Relaxed surfaces of Ta2Ga3Al3 (P-4m2)

Miller indices refer to the conventional cell with roughly a = 3.8 Å, c = 8.7 Å. A slab's termination, or an adsorbate's site, needn't be the most stable one. Unless it was free, the lattice is the bulk crystal's, which may come from another functional.

A (001) slab with AlGa5 beyond the crystal's formula (Al4Ga8Ta2), relaxed in r2SCAN:
14
Lattice="3.8042 0 0 0 3.8042 0 0 0 27.9448" pbc="T T F"
Ga 0 1.902 7.227
Ga 1.902 0 7.618
Ga 0 0 9.684
Al 1.902 1.902 9.664
Ta 0 1.902 11.807
Ga 1.902 0 11.858
Al 0 0 13.972
Al 1.902 1.902 13.972
Ta 1.902 0 16.137
Ga 0 1.902 16.086
Ga 0 0 18.261
Al 1.902 1.902 18.281
Ga 0 1.902 20.327
Ga 1.902 0 20.718

A (001) slab with Al2Ga4 beyond the crystal's formula (Al5Ga7Ta2), relaxed in r2SCAN:
14
Lattice="3.8042 0 0 0 3.8042 0 0 0 27.8259" pbc="T T F"
Ga 1.902 0 7.377
Ga 0 1.902 7.567
Al 0 0 9.618
Al 1.902 1.902 9.616
Ga 0 1.902 11.654
Ta 1.902 0 11.765
Ga 0 0 13.913
Al 1.902 1.902 13.913
Ta 0 1.902 16.061
Ga 1.902 0 16.172
Al 0 0 18.208
Al 1.902 1.902 18.21
Ga 1.902 0 20.259
Ga 0 1.902 20.449

A (001) slab with Ga6 beyond the crystal's formula (Al6Ga12Ta4), relaxed in r2SCAN:
22
Lattice="5.3799 0 0 0 5.3799 0 0 0 27.9448" pbc="T T F"
Ga 1.396 1.179 7.867
Ga 2.705 2.582 9.668
Al 5.375 2.581 9.662
Ga 2.723 5.233 9.652
Ga 5.372 5.252 9.669
Ta 1.345 1.229 11.816
Ga 4.037 1.234 11.817
Ga 1.341 3.917 11.825
Ta 4.032 3.922 11.791
Al 0 2.574 13.977
Al 2.692 2.576 13.972
Al 2.69 5.264 13.968
Al 5.378 5.266 13.972
Ga 1.349 1.228 16.12
Ta 1.345 3.919 16.129
Ga 4.033 3.924 16.128
Ta 4.038 1.232 16.154
Ga 5.347 2.543 18.293
Ga 2.698 2.562 18.276
Al 2.695 5.271 18.283
Ga 5.365 5.272 18.277
Ga 1.294 3.869 20.078

A (001) slab with Ga4 beyond the crystal's formula (Al6Ga10Ta4), relaxed in r2SCAN:
20
Lattice="5.3799 0 0 0 5.3799 0 0 0 23.5136" pbc="T T F"
Ga 0 0 7.408
Ga 2.69 0 7.406
Ga 2.69 2.69 7.408
Al 0 2.69 7.464
Ta 1.344 1.346 9.603
Ga 4.033 1.343 9.599
Ga 1.346 4.036 9.599
Ta 4.036 4.034 9.603
Al 0 0 11.757
Al 2.69 0 11.757
Al 0 2.69 11.757
Al 2.69 2.69 11.757
Ga 1.346 1.343 13.914
Ta 4.036 1.346 13.911
Ta 1.344 4.034 13.911
Ga 4.033 4.036 13.914
Al 0 2.69 16.049
Ga 0 0 16.105
Ga 2.69 0 16.107
Ga 2.69 2.69 16.105

A (001) slab with AlGa9Ta2 beyond the crystal's formula (Al4Ga12Ta4), relaxed in r2SCAN:
20
Lattice="5.3799 0 0 0 5.3799 0 0 0 23.5136" pbc="T T F"
Ga 0 0 7.371
Ga 2.69 0 7.374
Ga 0 2.69 7.374
Al 2.69 2.69 7.44
Ga 1.343 1.343 9.521
Ga 4.037 4.037 9.521
Ta 4.033 1.347 9.6
Ta 1.347 4.033 9.6
Ga 0 0 11.757
Al 2.69 0 11.757
Al 0 2.69 11.757
Ga 2.69 2.69 11.757
Ta 1.347 1.347 13.913
Ta 4.033 4.033 13.913
Ga 4.037 1.343 13.993
Ga 1.343 4.037 13.993
Ga 0 0 16.143
Ga 2.69 0 16.14
Ga 0 2.69 16.14
Al 2.69 2.69 16.074
